Relaxed structures: BeGa2Te4

Biaxial strain was applied to BeGa2Te4 in the (001) plane. Positive strain is tensile. The atoms and the rest of the lattice relaxed, so that the only stress is the imposed one.

BeGa2Te4 (I-4), -1% biaxial strain in the (001) plane, relaxed in HSE06 (VASP):
{"group": "I-4", "cell": {"a": 5.781, "c": 11.867}, "sites": [["Be", "2a", 0, 0, 0], ["Ga", "2b", 0, 0, 0.5], ["Ga", "2d", 0, 0.5, 0.75], ["Te", "8g", 0.2187, 0.2541, 0.1272]]}

BeGa2Te4 (I-4), -1% biaxial strain in the (001) plane, relaxed in PBEsol (GPAW):
{"group": "I-4", "cell": {"a": 5.72, "c": 11.752}, "sites": [["Be", "2a", 0, 0, 0], ["Ga", "2b", 0, 0, 0.5], ["Ga", "2d", 0, 0.5, 0.75], ["Te", "8g", 0.212, 0.2594, 0.1294]]}

BeGa2Te4 (I-4), -1% biaxial strain in the (001) plane, relaxed in r2SCAN (VASP):
{"group": "I-4", "cell": {"a": 5.797, "c": 11.894}, "sites": [["Be", "2a", 0, 0, 0], ["Ga", "2b", 0, 0, 0.5], ["Ga", "2d", 0, 0.5, 0.75], ["Te", "8g", 0.22, 0.2545, 0.1274]]}

BeGa2Te4 (I-4), +1% biaxial strain in the (001) plane, relaxed in HSE06 (VASP):
{"group": "I-4", "cell": {"a": 5.898, "c": 11.681}, "sites": [["Be", "2a", 0, 0, 0], ["Ga", "2b", 0, 0, 0.5], ["Ga", "2d", 0, 0.5, 0.75], ["Te", "8g", 0.2221, 0.2517, 0.1271]]}

BeGa2Te4 (I-4), +1% biaxial strain in the (001) plane, relaxed in PBEsol (GPAW):
{"group": "I-4", "cell": {"a": 5.836, "c": 11.552}, "sites": [["Be", "2a", 0, 0, 0], ["Ga", "2b", 0, 0, 0.5], ["Ga", "2d", 0, 0.5, 0.75], ["Te", "8g", 0.2154, 0.2571, 0.1294]]}

BeGa2Te4 (I-4), +1% biaxial strain in the (001) plane, relaxed in r2SCAN (VASP):
{"group": "I-4", "cell": {"a": 5.914, "c": 11.696}, "sites": [["Be", "2a", 0, 0, 0], ["Ga", "2b", 0, 0, 0.5], ["Ga", "2d", 0, 0.5, 0.75], ["Te", "8g", 0.2232, 0.2523, 0.1274]]}

BeGa2Te4 (I-4), +2% biaxial strain in the (001) plane, relaxed in HSE06 (VASP):
{"group": "I-4", "cell": {"a": 5.956, "c": 11.585}, "sites": [["Be", "2a", 0, 0, 0], ["Ga", "2b", 0, 0, 0.5], ["Ga", "2d", 0, 0.5, 0.75], ["Te", "8g", 0.2239, 0.2505, 0.1271]]}

BeGa2Te4 (I-4), +2% biaxial strain in the (001) plane, relaxed in PBEsol (GPAW):
{"group": "I-4", "cell": {"a": 5.894, "c": 11.448}, "sites": [["Be", "2a", 0, 0, 0], ["Ga", "2b", 0, 0, 0.5], ["Ga", "2d", 0, 0.5, 0.75], ["Te", "8g", 0.2171, 0.2559, 0.1295]]}

BeGa2Te4 (I-4), +2% biaxial strain in the (001) plane, relaxed in r2SCAN (VASP):
{"group": "I-4", "cell": {"a": 5.973, "c": 11.597}, "sites": [["Be", "2a", 0, 0, 0], ["Ga", "2b", 0, 0, 0.5], ["Ga", "2d", 0, 0.5, 0.75], ["Te", "8g", 0.2249, 0.2511, 0.1274]]}

BeGa2Te4 (I-4), +2% biaxial strain in the (001) plane, other dimensions held, relaxed in HSE06 (VASP):
{"group": "I-4", "cell": {"a": 5.956, "c": 11.775}, "sites": [["Be", "2a", 0, 0, 0], ["Ga", "2b", 0, 0, 0.5], ["Ga", "2d", 0, 0.5, 0.75], ["Te", "8g", 0.2252, 0.2494, 0.1262]]}

BeGa2Te4 (I-4), +2% biaxial strain in the (001) plane, other dimensions held, relaxed in PBEsol (GPAW):
{"group": "I-4", "cell": {"a": 5.894, "c": 11.653}, "sites": [["Be", "2a", 0, 0, 0], ["Ga", "2b", 0, 0, 0.5], ["Ga", "2d", 0, 0.5, 0.75], ["Te", "8g", 0.2185, 0.2547, 0.1285]]}

BeGa2Te4 (I-4), +2% biaxial strain in the (001) plane, other dimensions held, relaxed in r2SCAN (VASP):
{"group": "I-4", "cell": {"a": 5.973, "c": 11.794}, "sites": [["Be", "2a", 0, 0, 0], ["Ga", "2b", 0, 0, 0.5], ["Ga", "2d", 0, 0.5, 0.75], ["Te", "8g", 0.2261, 0.2502, 0.1265]]}
